Relaxed surfaces of Zn4P6N12S (I-43m)

Miller indices refer to the conventional cell with roughly a = 8.2 Å. A slab's termination, or an adsorbate's site, needn't be the most stable one. Unless it was free, the lattice is the bulk crystal's, which may come from another functional.

A (110) slab (24 N, 12 P, 2 S and 8 Zn atoms), relaxed in r2SCAN with the first 20 atoms held:
46
Lattice="7.0811 0 0 -2.3604 6.6761 0 0 0 24.0579" pbc="T T F"
P 3.541 0 9.861
P -1.18 3.338 9.861
N 2.973 1.502 10.151
N 0.425 3.303 10.151
Zn 3.938 5.569 10.834
N 2.785 3.939 11.131
N 5.145 2.772 11.191
N 0.898 5.775 11.191
P 3.541 2.504 11.306
P 1.18 4.173 11.306
S 0 0 12.752
Zn 2.348 0 12.752
N 3.259 1.802 12.752
Zn -0.783 2.214 12.752
N 0.612 3.673 12.752
P 3.541 2.504 14.197
P 1.18 4.173 14.197
N 5.145 2.772 14.312
N 0.898 5.775 14.312
N 2.785 3.939 14.372
S 2.324 3.287 6.931
N 5.126 0.413 6.962
N -1.319 4.971 6.962
Zn 4.533 3.529 7.176
Zn 1.816 5.45 7.176
P 5.826 0.818 8.326
P -1.17 5.766 8.326
N 0.382 0.54 8.403
N 5.616 2.446 8.528
N 0.434 6.11 8.528
Zn 1.556 2.201 8.81
N 5.159 0.003 9.623
N -1.716 4.865 9.623
Zn 3.935 5.565 14.644
N 2.997 1.489 15.363
N 0.405 3.322 15.363
P 5.864 3.328 15.673
P 1.183 6.638 15.673
N 5.337 4.857 15.902
N 2.8 6.651 15.902
Zn 1.405 1.986 16.258
N 0.389 0.55 17.049
N 5.62 2.462 17
N 0.448 6.119 17
P 5.857 0.886 17.08
P -1.117 5.817 17.08

A (100) slab (36 N, 18 P, 3 S and 12 Zn atoms), relaxed in r2SCAN:
69
Lattice="8.1765 0 0 0 8.1765 0 0 0 26.2048" pbc="T T F"
P 4.088 0 6.821
N 4.812 1.147 7.713
N 3.365 7.029 7.713
N 7.537 3.693 8.019
N 0.64 4.484 8.019
Zn 6.971 1.779 8.166
Zn 1.205 6.397 8.166
N 2.92 2.93 8.303
N 5.257 5.246 8.303
P 4.111 2.068 8.91
P 4.065 6.108 8.91
S 0 0 9.047
P 1.89 3.94 8.976
P 6.286 4.237 8.976
N 5.481 2.837 9.52
N 2.696 5.34 9.52
N 3.429 1.18 10.123
N 4.748 6.997 10.123
N 1.164 3.296 10.289
N 7.012 4.88 10.289
Zn 1.443 1.339 10.41
Zn 6.733 6.837 10.41
P 4.088 0 11.028
P 0 4.088 11.116
Zn 5.46 2.724 11.655
Zn 2.717 5.453 11.655
N 5.243 0.718 11.932
N 2.933 7.458 11.932
N 7.418 2.945 11.993
N 0.759 5.232 11.993
N 1.144 1.133 12.371
N 7.033 7.043 12.371
P 2.046 0 13.102
P 6.131 0 13.102
P 0 2.034 13.102
S 4.088 4.088 13.102
P 0 6.143 13.102
N 7.033 1.133 13.834
N 1.144 7.043 13.834
N 0.759 2.945 14.212
N 7.418 5.232 14.212
N 2.933 0.718 14.273
N 5.243 7.458 14.273
Zn 2.717 2.724 14.55
Zn 5.46 5.453 14.55
P 0 4.088 15.089
P 4.088 0 15.177
Zn 6.733 1.339 15.794
Zn 1.443 6.837 15.794
N 7.012 3.296 15.916
N 1.164 4.88 15.916
N 4.748 1.18 16.082
N 3.429 6.997 16.082
N 2.696 2.837 16.685
N 5.481 5.34 16.685
S 0 0 17.157
P 6.286 3.94 17.229
P 1.89 4.237 17.229
P 4.065 2.068 17.295
P 4.111 6.108 17.295
N 5.257 2.93 17.902
N 2.92 5.246 17.902
Zn 1.205 1.779 18.039
Zn 6.971 6.397 18.039
N 0.64 3.693 18.186
N 7.537 4.484 18.186
N 3.365 1.147 18.492
N 4.812 7.029 18.492
P 4.088 0 19.384

A (111) slab (60 N, 30 P, 5 S and 20 Zn atoms), relaxed in r2SCAN with the first 46 atoms held:
115
Lattice="11.5633 0 0 5.7817 10.0141 0 0 0 25.3444" pbc="T T F"
N 10.003 2.772 10.538
N 13.124 2.772 10.538
N 7.402 7.277 10.538
N 15.724 7.277 10.538
N 8.963 9.979 10.538
N 14.164 9.979 10.538
N 5.782 0.335 10.726
N 3.181 4.84 10.726
N 8.382 4.84 10.726
N 4.221 2.437 11.012
N 7.342 2.437 11.012
N 5.782 5.14 11.012
P 4.336 0.835 11.293
P 7.227 0.835 11.293
P 2.891 3.338 11.293
P 8.673 3.338 11.293
P 4.336 5.842 11.293
P 7.227 5.842 11.293
Zn 11.563 2.214 11.691
Zn 7.699 8.907 11.691
Zn 15.428 8.907 11.691
S 0 0 12.474
Zn 11.563 6.676 12.462
N 4.161 0.601 12.898
N 7.402 0.601 12.898
N 2.601 3.303 12.898
N 8.963 3.303 12.898
N 4.221 6.11 12.898
N 7.342 6.11 12.898
N 11.563 3.673 13.086
N 8.963 8.178 13.086
N 14.164 8.178 13.086
N 10.003 5.775 13.372
N 13.124 5.775 13.372
N 11.563 8.478 13.372
P 10.118 4.173 13.654
P 13.009 4.173 13.654
P 8.673 6.676 13.654
P 14.454 6.676 13.654
P 10.118 9.18 13.654
P 13.009 9.18 13.654
Zn 3.864 2.231 14.051
Zn 7.699 2.231 14.051
Zn 5.782 5.552 14.051
Zn 0 0 14.822
S 5.782 3.338 14.834
S 5.734 3.456 6.964
Zn 4.952 5.444 7.486
Zn 3.663 2.965 7.61
Zn 7.829 3.001 7.67
N 13.563 3.834 8.057
N 9.493 3.943 8.132
N 14.978 6.416 8.054
N 12.901 9.591 8.124
Zn 11.24 0.19 8.297
N 2.607 1.405 8.301
N 8.938 1.483 8.329
N 5.847 7.062 8.303
N 8.829 7.513 8.436
N 9.465 8.578 8.437
N 11.53 2.038 8.547
N 15.579 9.043 8.56
P 10.01 2.627 8.886
P 13.035 2.604 8.883
P 15.811 7.46 8.886
N 7.029 9.297 8.935
P 14.219 9.992 8.855
P 2.672 0.006 9.026
Zn 13.575 5.513 9.039
P 7.088 7.699 9.028
Zn 9.765 5.484 9.247
Zn 11.727 8.726 9.29
S 11.642 6.552 10.078
Zn 5.785 3.335 10.457
N 8.373 6.623 15.25
N 9.94 3.946 15.253
N 13.205 3.94 15.253
N 14.741 6.635 15.254
N 10.009 9.447 15.251
N 13.111 9.464 15.253
N 2.604 1.492 15.425
N 8.969 1.508 15.425
N 5.773 7.013 15.425
N 11.579 1.81 15.66
N 7.343 9.095 15.66
N 15.77 9.122 15.66
P 8.673 0.005 16.021
P 1.45 2.501 16.021
P 10.152 2.491 15.985
P 7.222 7.507 16.024
P 15.893 7.546 15.985
P 8.644 9.991 15.985
Zn 13.354 5.612 16.383
Zn 9.743 5.656 16.387
Zn 11.592 8.758 16.387
S 11.562 6.675 17.245
Zn 5.784 3.341 17.252
N 13.132 2.746 17.588
N 9.995 2.782 17.577
N 7.38 7.283 17.589
N 15.72 7.265 17.578
N 8.978 9.981 17.577
N 14.183 9.998 17.588
N 5.818 0.283 17.898
P 4.378 0.896 17.948
P 8.601 3.343 17.949
N 3.117 4.837 17.897
N 8.409 4.896 17.896
P 4.369 5.777 17.949
N 4.233 2.446 18.201
N 7.33 2.443 18.203
N 5.783 5.127 18.201
P 7.346 0.73 18.491
P 2.742 3.289 18.49
P 7.261 5.999 18.5

A (211) slab (48 N, 24 P, 4 S and 16 Zn atoms), relaxed in r2SCAN with the first 38 atoms held:
92
Lattice="7.0811 0 0 0 11.5633 0 0 0 27.2922" pbc="T T F"
N 5.619 1.56 11.244
N 5.619 10.003 11.244
P 3.541 4.336 11.31
P 3.541 7.227 11.31
N 5.145 4.221 11.579
N 5.145 7.342 11.579
S 2.36 0 12.145
Zn 4.709 0 12.145
P 5.901 2.891 12.145
N 0.425 3.181 12.11
N 0.425 8.382 12.11
P 5.901 8.673 12.145
N 0.612 5.782 12.48
N 2.785 4.161 12.745
N 2.785 7.402 12.745
P 1.18 4.336 12.979
P 1.18 7.227 12.979
N 5.333 2.601 13.646
N 5.333 8.963 13.646
N 5.619 0 13.946
Zn 1.578 0 14.359
Zn 3.938 3.864 14.376
Zn 3.938 7.699 14.376
P 5.901 1.445 14.648
N 0.898 4.221 14.582
N 0.898 7.342 14.582
P 5.901 10.118 14.648
N 0.425 1.56 14.917
N 0.425 10.003 14.917
N 2.785 2.601 15.448
N 2.785 8.963 15.448
P 1.18 2.891 15.483
S 4.721 5.782 15.483
Zn 7.069 5.782 15.483
P 1.18 8.673 15.483
N 2.973 0 15.818
N 5.145 1.621 16.083
N 5.145 9.943 16.083
N 0.555 2.659 6.874
N 0.963 0.047 7.295
P 1.149 1.587 7.858
Zn 4.722 5.946 7.942
N 3.335 7.268 7.902
Zn 6.608 3.776 7.954
N 3.495 4.422 7.951
Zn 3.78 0.094 8.102
N 2.794 1.745 8.106
N 2.796 9.928 8.165
P 1.305 10.437 8.233
Zn 2.216 5.804 8.638
P 3.61 3.065 8.745
N 5.145 8.988 8.746
N 5.199 2.607 8.774
S 6.909 5.843 8.785
P 3.607 8.545 8.777
N 5.378 0.005 9.145
N 0.469 1.599 9.41
N 0.424 9.881 9.408
P 5.95 1.459 9.649
P 5.855 10.074 9.624
N 3.015 3.169 10.298
N 3.007 8.411 10.325
N 3.239 5.785 10.619
Zn 1.609 1.953 11.004
Zn 6.285 5.778 11.047
Zn 1.629 9.599 11.101
P 3.539 1.449 16.336
P 3.548 10.122 16.304
N 0.584 3.186 16.977
N 0.603 8.389 16.988
N 0.957 5.787 17.25
Zn 3.756 5.756 17.615
Zn 6.33 1.804 17.71
Zn 6.334 9.772 17.72
N 3.232 1.501 17.937
N 3.252 10.021 17.895
P 1.216 4.328 17.967
P 1.197 7.233 17.982
N 2.792 4.163 18.221
N 2.785 7.369 18.272
Zn 2.115 11.506 18.527
S 7.015 0.009 18.909
N 5.073 3.107 18.896
N 5.08 8.45 18.867
P 3.401 8.757 18.922
P 3.372 2.775 19.025
P 5.935 4.343 19.235
P 5.925 7.206 19.238
N 5.186 5.778 19.267
N 0.386 4.214 19.367
N 0.371 7.34 19.374
N 2.807 9.172 20.315

A (211) slab (48 N, 24 P, 4 S and 16 Zn atoms), relaxed in r2SCAN with the first 38 atoms held:
92
Lattice="7.0811 0 0 0 11.5633 0 0 0 27.2922" pbc="T T F"
N 5.619 1.56 11.244
N 5.619 10.003 11.244
P 3.541 4.336 11.31
P 3.541 7.227 11.31
N 5.145 4.221 11.579
N 5.145 7.342 11.579
S 2.36 0 12.145
Zn 4.709 0 12.145
P 5.901 2.891 12.145
N 0.425 3.181 12.11
N 0.425 8.382 12.11
P 5.901 8.673 12.145
N 0.612 5.782 12.48
N 2.785 4.161 12.745
N 2.785 7.402 12.745
P 1.18 4.336 12.979
P 1.18 7.227 12.979
N 5.333 2.601 13.646
N 5.333 8.963 13.646
N 5.619 0 13.946
Zn 1.578 0 14.359
Zn 3.938 3.864 14.376
Zn 3.938 7.699 14.376
P 5.901 1.445 14.648
N 0.898 4.221 14.582
N 0.898 7.342 14.582
P 5.901 10.118 14.648
N 0.425 1.56 14.917
N 0.425 10.003 14.917
N 2.785 2.601 15.448
N 2.785 8.963 15.448
P 1.18 2.891 15.483
S 4.721 5.782 15.483
Zn 7.069 5.782 15.483
P 1.18 8.673 15.483
N 2.973 0 15.818
N 5.145 1.621 16.083
N 5.145 9.943 16.083
N 0.558 2.661 6.874
N 0.963 0.047 7.296
P 1.15 1.588 7.858
Zn 4.72 5.943 7.944
N 3.335 7.266 7.904
Zn 6.608 3.775 7.955
N 3.49 4.421 7.952
Zn 3.78 0.092 8.104
N 2.795 1.742 8.109
N 2.795 9.926 8.163
P 1.304 10.436 8.232
Zn 2.213 5.804 8.642
P 3.609 3.062 8.745
N 5.144 8.989 8.746
N 5.199 2.607 8.773
S 6.908 5.842 8.785
P 3.607 8.545 8.777
N 5.379 0.005 9.144
N 0.469 1.601 9.409
N 0.424 9.88 9.407
P 5.95 1.46 9.649
P 5.856 10.074 9.625
N 3.014 3.17 10.298
N 3.006 8.411 10.324
N 3.239 5.785 10.619
Zn 1.609 1.952 11.005
Zn 6.285 5.778 11.049
Zn 1.629 9.599 11.103
P 3.531 1.438 16.349
P 3.548 10.131 16.281
N 0.581 3.205 16.973
N 0.599 8.401 16.995
N 0.983 5.811 17.257
Zn 3.724 5.807 17.631
Zn 6.356 1.794 17.699
Zn 6.352 9.821 17.72
N 3.309 10.016 17.847
N 3.22 1.476 17.959
P 1.214 4.341 17.966
P 1.186 7.258 18.01
N 2.792 4.167 18.222
N 2.762 7.41 18.373
S 7.055 0.032 18.912
N 5.076 3.112 18.889
Zn 2.25 11.363 18.879
P 3.383 2.77 18.993
P 3.362 8.843 18.953
N 5.019 8.495 19.061
P 5.925 4.359 19.223
N 5.163 5.787 19.272
P 5.876 7.231 19.291
N 0.377 4.239 19.363
N 0.323 7.363 19.377
N 2.665 9.664 20.114

A (310) slab (48 N, 24 P, 4 S and 16 Zn atoms), relaxed in r2SCAN with the first 38 atoms held:
92
Lattice="8.1765 0 0 -4.0883 12.9282 0 0 0 24.9075" pbc="T T F"
N 1.146 1.628 10.44
S 0 5.171 10.413
N 1.146 8.714 10.386
N 5.234 8.195 10.646
N -1.146 10.11 10.852
P 0 0.646 11.06
N 3.353 3.722 11.138
P 4.088 7.111 11.06
Zn 1.356 3.456 11.271
Zn -1.356 12.071 11.284
N 2.942 10.369 11.37
N -3.353 12.203 11.549
P -2.044 9.05 11.706
P 2.044 9.05 11.706
N 4.824 5.896 11.863
N 2.942 7.73 12.042
Zn 5.444 1.715 12.141
Zn -1.356 6.029 12.128
N 7.441 1.449 12.274
P 4.088 4.525 12.352
P 4.088 10.989 12.352
N -1.146 7.99 12.56
N -2.942 9.904 12.766
S 4.088 0 12.999
N 5.234 3.543 12.972
N 1.146 9.385 13.026
N 1.146 3.024 13.231
N 2.942 4.939 13.437
P 0 1.939 13.645
P 0 8.403 13.645
N 3.353 11.479 13.724
Zn 2.732 6.899 13.869
Zn 1.356 11.213 13.856
N -1.146 5.198 13.956
N 0.736 7.032 14.135
P 2.044 3.878 14.292
P 6.132 3.878 14.292
N 0.736 0.725 14.448
N -0.214 3.47 6.006
N -0.585 3.931 6.926
N -0.825 11.842 6.951
Zn -2.385 11.025 7.271
S 4.005 9.975 7.813
N 5.24 0.367 8.021
N 5.608 6.565 7.952
P -0.009 12.173 8.216
Zn -1.39 5.011 8.595
Zn -2.525 8.493 8.573
N -0.603 8.614 8.63
N 2.919 2.622 8.799
P 4.481 5.888 8.765
N 4.861 4.335 8.919
P 6.041 1.154 9.096
N 0.712 11.027 9.175
P 2.339 1.33 9.446
Zn 0.458 7.174 9.442
N -1.15 12.841 9.419
Zn 2.726 11.067 9.455
N 3.381 6.545 9.67
P -0.026 9.655 9.698
P 4.087 3.196 9.768
N 7.098 0.213 9.921
N 5.198 2.075 10.19
N 7.026 2.557 14.613
Zn -2.682 9.516 14.715
Zn 2.692 0.904 14.756
P 0.053 5.783 14.93
N -0.725 9.178 14.869
P 4.11 12.259 14.951
N 2.99 2.826 15.095
N 1.168 4.735 15.324
N -2.902 11.3 15.527
N 5.259 4.226 15.627
S 4.1 7.764 15.569
N 1.163 10.764 15.839
Zn 5.551 6.107 16.035
Zn 6.496 1.522 16.126
N 2.992 12.649 16.068
P -0.019 9.721 16.245
N -0.686 6.33 16.317
P 3.941 3.419 16.368
N 2.841 0.04 16.642
N 4.745 1.939 16.843
P -2.137 11.504 17.008
P 2.158 11.516 17.011
N 0.76 8.454 17.082
Zn 2.817 8.891 17.109
P 4.244 0.471 17.201
N -1.161 10.246 17.217
P 0.382 6.942 17.415
N 3.083 10.566 17.824
N 1.179 12.491 17.916

A (321) slab (60 N, 30 P, 5 S and 20 Zn atoms), relaxed in r2SCAN with the first 46 atoms held:
115
Lattice="7.0811 0 0 -2.3604 17.6633 0 0 0 25.2823" pbc="T T F"
N 2.973 0.947 10.554
N 3.259 13.778 10.577
N 0.425 7.758 10.947
N 5.333 9.399 10.993
Zn -0.783 17.232 11.032
N 5.145 12.023 11.121
P 5.901 7.885 11.21
P 3.541 12.301 11.21
N 3.259 16.843 11.167
N 3.259 3.444 11.341
N 2.973 6.055 11.537
N 0.425 10.94 11.56
Zn 6.298 3.367 11.745
P 3.541 1.892 11.756
P -1.18 10.724 11.756
S 0 15.14 11.756
Zn 2.348 15.14 11.756
N 5.145 1.729 11.999
P 5.901 0.315 12.303
N 0.425 0.607 12.324
P 3.541 4.731 12.303
Zn 1.578 7.158 12.492
N 5.145 4.793 12.588
N 2.973 12.302 12.739
N 5.619 7.47 12.762
N 2.785 1.449 13.133
N 0.612 3.091 13.178
Zn 1.578 10.924 13.217
N 0.425 5.715 13.306
P 1.18 1.577 13.395
P 5.901 5.993 13.395
N 5.619 10.534 13.352
N 3.259 14.799 13.526
N 2.785 4.632 13.745
N 2.973 17.41 13.722
P 1.18 4.416 13.942
S 2.36 8.832 13.942
Zn 4.709 8.832 13.942
P 3.541 13.247 13.942
Zn -0.783 14.722 13.931
N 5.145 13.084 14.184
P -1.18 11.67 14.488
N 0.425 11.962 14.509
P 3.541 16.086 14.488
Zn 3.938 0.85 14.677
N -1.936 16.148 14.774
N -1.479 16.201 7.027
N 0.288 14.176 7.313
P -1.132 14.764 7.617
N 1.381 1.38 7.708
P 1.2 12.617 7.721
Zn 1.516 15.604 7.707
N 2.671 13.371 7.885
P -1.029 17.376 8.045
N 2.6 1.983 8.157
N 0.306 7.11 8.42
N 0.518 17.108 8.446
Zn 6.732 2.012 8.635
N 5.103 14.015 8.706
Zn 5.972 5.839 8.847
N 3.055 15.74 8.807
N 5.149 0.752 8.889
P 3.505 0.829 9.029
N 3.771 5.284 8.96
P 3.462 14.145 8.999
N 0.955 9.667 9.157
Zn 2.574 3.815 9.292
N 0.622 12.32 9.296
P 1.054 8.082 9.439
N -1.959 17.351 9.398
S 0.118 3.919 9.638
N 2.699 7.805 9.582
P 3.534 17.067 9.585
P 3.56 6.454 10.026
Zn 3.633 9.419 10.048
P 1.142 10.961 10.055
N 5.102 6.978 10.174
Zn -0.699 13.359 10.31
N 2.772 11.106 10.4
N 0.911 1.165 14.933
N 5.322 5.994 14.92
N 2.786 12.799 15.323
N 0.647 14.495 15.291
Zn 3.996 4.476 15.37
N 0.87 4.161 15.536
P 1.177 12.997 15.529
N 5.661 8.496 15.707
N 0.385 17.099 15.663
P -1.248 17.369 15.69
Zn -0.241 2.483 15.822
N 5.327 11.11 15.91
N 2.788 16.012 15.923
P 5.924 6.928 16.123
Zn 1.517 8.37 16.11
S 4.66 2.47 16.155
P 1.194 15.778 16.245
N 0.442 6.734 16.333
P -1.255 9.78 16.717
P 1.094 5.252 16.755
N 2.755 5.546 16.753
Zn 4.013 12.294 16.905
N 0.404 9.83 17.001
N 0.847 12.552 17.101
N -1.954 17.489 17.105
P 3.597 6.743 17.331
P 1.306 11.063 17.367
Zn 4.12 15.902 17.432
N 5.129 6.489 17.465
N 2.929 8.141 17.565
N 2.785 10.81 17.773
N 1.077 15.481 17.788
Zn -0.31 14.282 18.034
N 5.129 9.691 18.124
S 4.638 13.908 18.396
P 3.592 9.457 18.549

A (110) slab (48 N, 24 P, 4 S and 16 Zn atoms), relaxed in r2SCAN:
92
Lattice="7.0811 0 0 -2.3604 13.3522 0 0 0 25.5033" pbc="T T F"
N 0.468 6.361 6.918
N 3.476 8.395 6.926
S -0.021 10.08 6.871
Zn -0.584 7.917 7.146
Zn 2.152 9.706 7.18
P 1.11 5.861 8.278
P 3.593 7.604 8.285
P 3.448 12.485 8.294
N 2.756 6.171 8.366
N 0.963 4.269 8.498
N 5.185 7.238 8.526
N 3.213 10.875 8.522
N -1.957 12.713 8.493
N 2.78 0.546 8.563
P 1.246 0.643 8.788
Zn -0.714 11.016 8.817
Zn 3.679 4.778 9.276
N 0.543 1.86 9.497
N 0.453 6.663 9.61
N 3.04 8.478 9.604
N 2.812 13.344 9.591
P 1.154 3.397 9.784
P -1.143 6.69 9.861
P 3.566 9.998 9.865
P 1.217 13.328 9.861
N 2.758 3.327 10.146
N 5.328 5.187 10.167
N 5.174 10.078 10.15
N 0.615 11.836 10.152
Zn 6.229 1.117 10.849
Zn 1.607 7.757 10.799
N 5.119 2.742 11.143
N 0.452 9.4 11.126
N 3.272 0.878 11.198
N 0.407 3.868 11.169
N 5.626 7.59 11.192
N 2.809 10.589 11.19
P 3.521 2.48 11.314
P 5.897 4.166 11.308
P -1.157 9.189 11.303
P 1.201 10.835 11.303
S 0.009 0.027 12.752
N 2.94 2.979 12.752
Zn 1.541 4.441 12.752
N 5.632 4.871 12.752
S 2.376 6.639 12.752
Zn 4.728 6.694 12.752
N 5.365 9.698 12.752
Zn 3.953 11.134 12.752
N 0.915 11.534 12.752
Zn 0.005 13.316 12.752
P 3.521 2.48 14.19
P 5.897 4.166 14.195
P -1.157 9.189 14.2
P 1.201 10.835 14.201
N 3.272 0.878 14.305
N 0.407 3.868 14.334
N 5.626 7.59 14.312
N 2.809 10.589 14.313
N 5.119 2.742 14.36
N 0.452 9.4 14.377
Zn 6.229 1.117 14.655
Zn 1.607 7.757 14.704
N 5.328 5.187 15.336
N 2.758 3.327 15.357
N 5.174 10.078 15.353
N 0.615 11.836 15.351
P -1.143 6.69 15.642
P 3.566 9.998 15.639
P 1.217 13.328 15.643
P 1.154 3.397 15.719
N 0.453 6.663 15.894
N 3.04 8.478 15.899
N 2.812 13.344 15.912
N 0.543 1.86 16.007
Zn 3.679 4.778 16.227
P 1.246 0.643 16.715
Zn -0.714 11.016 16.687
N 2.78 0.546 16.94
N 0.963 4.269 17.005
N 5.185 7.238 16.977
N 3.213 10.875 16.981
N -1.957 12.713 17.01
N 2.756 6.171 17.137
P 1.11 5.861 17.226
P 3.593 7.604 17.218
P 3.448 12.485 17.209
Zn 2.152 9.706 18.323
Zn -0.584 7.917 18.357
N 0.468 6.361 18.585
N 3.476 8.395 18.577
S -0.021 10.08 18.632
